Relaxed structures: Fm-3m NiO(100) on Pnma SrSnO3(010)

2 cells of NiO(100) on 1 of SrSnO3(010), with [01-1] along [001]; the film is strained by −2.5% and −2.6% in the plane and +1.6% along its normal. The learned potential PET-MAD placed the film on the substrate, for up to three pairs of terminations. DFT then relaxed up to 6 Å on each side of the interface, with the rest of the substrate held and the rest of the film rigid, and the same atoms of each slab alone.

The strained slab of Fm-3m NiO(100) alone (36 Ni and 36 O atoms), relaxed in r2SCAN+rVV10:
72
Lattice="5.7181 0 0 0 5.7189 0 0 0 30.24" pbc="T T F"
Ni 1.446 1.403 6.69
Ni 4.305 1.403 6.69
O 0.013 2.833 6.678
O 2.872 2.832 6.678
Ni 1.446 4.262 6.69
Ni 4.305 4.262 6.69
O 0.013 5.692 6.678
O 2.872 5.692 6.678
O 1.432 1.403 8.776
O 4.29 1.403 8.777
Ni 0.003 2.832 8.762
Ni 2.862 2.832 8.762
O 1.431 4.262 8.776
O 4.291 4.262 8.777
Ni 0.003 5.692 8.762
Ni 2.862 5.692 8.762
Ni 1.433 1.403 10.89
Ni 4.292 1.403 10.89
O 0.004 2.833 10.895
O 2.863 2.833 10.895
Ni 1.433 4.262 10.89
Ni 4.292 4.262 10.89
O 0.004 5.692 10.895
O 2.863 5.692 10.895
O 1.434 1.403 13.013
O 4.293 1.403 13.013
Ni 0.005 2.833 13.013
Ni 2.864 2.833 13.013
O 1.434 4.263 13.013
O 4.293 4.263 13.013
Ni 0.005 5.692 13.013
Ni 2.864 5.692 13.013
Ni 1.429 1.403 15.12
Ni 4.288 1.403 15.12
O 0 2.833 15.12
O 2.859 2.833 15.12
Ni 1.429 4.263 15.12
Ni 4.288 4.263 15.12
O 0 5.692 15.12
O 2.859 5.692 15.12
O 1.424 1.403 17.227
O 4.284 1.403 17.227
Ni 2.854 2.833 17.227
Ni 5.713 2.833 17.227
O 1.424 4.263 17.227
O 4.284 4.263 17.227
Ni 2.854 5.692 17.227
Ni 5.713 5.692 17.227
O 2.853 2.833 19.347
O 5.712 2.833 19.348
O 2.853 5.692 19.347
O 5.712 5.692 19.348
Ni 1.423 1.403 19.368
Ni 4.283 1.403 19.368
Ni 1.423 4.263 19.368
Ni 4.283 4.263 19.368
O 1.422 1.403 21.481
O 4.281 1.403 21.48
Ni 2.852 2.833 21.501
Ni 5.711 2.833 21.502
O 1.422 4.263 21.481
O 4.281 4.263 21.48
Ni 2.852 5.692 21.501
Ni 5.711 5.692 21.502
Ni 1.422 1.403 23.634
Ni 4.281 1.403 23.633
O 2.852 2.833 23.641
O 5.711 2.833 23.641
Ni 1.422 4.263 23.634
Ni 4.281 4.263 23.633
O 2.852 5.692 23.641
O 5.711 5.692 23.641

The interface (36 Ni, 66 O, 10 Sn and 10 Sr atoms), relaxed in r2SCAN+rVV10:
122
Lattice="5.7181 0 0 0 5.7189 0 0 0 51.2" pbc="T T F"
O 1.213 1.623 6.578
O 1.645 4.479 6.592
Sn 2.814 2.834 6.831
Sn 0.049 5.696 6.834
O 4.166 1.301 7.033
O 4.414 4.16 7.033
O 0.363 0.06 8.829
Sr 5.685 2.729 8.755
O 2.499 2.912 8.827
Sr 2.895 5.586 8.756
O 4.093 1.233 10.55
O 4.484 4.094 10.546
Sn 5.715 0 10.841
Sn 2.863 2.859 10.841
O 1.242 1.615 11.117
O 1.617 4.475 11.117
Sr 2.83 0.148 12.855
O 3.24 2.789 12.855
Sr 0.029 3.007 12.855
O 5.338 5.648 12.855
O 1.242 1.615 14.593
O 1.617 4.475 14.593
Sn 0 0 14.875
Sn 2.859 2.859 14.875
O 4.101 1.244 15.157
O 4.476 4.103 15.157
O 0.38 0.071 16.895
Sr 5.689 2.712 16.895
O 2.479 2.93 16.895
Sr 2.888 5.571 16.895
O 4.101 1.244 18.634
O 4.476 4.103 18.634
Sn 0 0 18.916
Sn 2.859 2.859 18.916
O 1.242 1.615 19.198
O 1.617 4.475 19.198
Sr 2.835 0.15 20.937
Sr 0.024 3.009 20.937
O 3.214 2.783 20.953
O 5.363 5.643 20.952
O 1.195 1.654 22.741
O 1.664 4.514 22.741
Sn 2.868 2.844 23.001
Sn 5.709 5.704 23.001
O 4.046 1.179 23.213
O 4.531 4.039 23.213
Sr 0.048 2.655 24.886
Sr 2.808 5.514 24.884
O 0.286 0.092 25.032
O 2.575 2.951 25.032
Ni 0.03 0.114 27.13
Ni 2.838 2.973 27.133
O 4.308 1.562 27.388
O 4.279 4.421 27.386
O 1.422 1.56 27.502
O 1.448 4.421 27.503
Ni 2.887 0.152 27.707
Ni 0.004 3.011 27.711
O 5.718 0.117 29.64
Ni 4.3 1.55 29.607
Ni 1.434 1.55 29.613
O 2.875 2.977 29.639
Ni 1.441 4.409 29.613
Ni 4.294 4.409 29.608
O 2.866 0.121 29.678
O 5.715 2.981 29.68
Ni 5.715 0.118 31.727
O 1.426 1.548 31.742
O 4.286 1.548 31.741
Ni 2.857 2.977 31.727
O 1.427 4.407 31.742
O 4.285 4.408 31.741
Ni 2.857 0.119 31.76
Ni 5.716 2.978 31.76
O 2.848 0.118 33.851
O 5.707 0.118 33.851
Ni 1.418 1.548 33.851
Ni 4.277 1.548 33.851
O 2.848 2.977 33.851
O 5.707 2.977 33.851
Ni 1.418 4.407 33.851
Ni 4.277 4.407 33.851
Ni 2.843 0.118 35.958
Ni 5.702 0.118 35.958
O 1.413 1.548 35.958
O 4.272 1.548 35.958
Ni 2.843 2.977 35.958
Ni 5.702 2.977 35.958
O 1.413 4.407 35.958
O 4.272 4.407 35.958
O 2.838 0.118 38.065
O 5.697 0.118 38.065
Ni 1.408 1.548 38.065
Ni 4.267 1.548 38.065
O 2.838 2.977 38.065
O 5.697 2.977 38.065
Ni 1.408 4.407 38.065
Ni 4.267 4.407 38.065
Ni 2.837 0.118 40.206
Ni 5.696 0.118 40.206
O 1.407 1.548 40.186
O 4.266 1.548 40.185
Ni 2.837 2.978 40.206
Ni 5.696 2.978 40.206
O 1.407 4.407 40.186
O 4.266 4.407 40.185
O 2.835 0.118 42.319
O 5.694 0.118 42.318
Ni 1.406 1.548 42.339
Ni 4.265 1.548 42.339
O 2.835 2.977 42.319
O 5.694 2.977 42.318
Ni 1.406 4.407 42.339
Ni 4.265 4.407 42.339
Ni 2.835 0.118 44.472
Ni 5.694 0.118 44.471
O 1.406 1.548 44.479
O 4.265 1.548 44.479
Ni 2.835 2.978 44.472
Ni 5.694 2.978 44.471
O 1.406 4.407 44.479
O 4.265 4.407 44.479
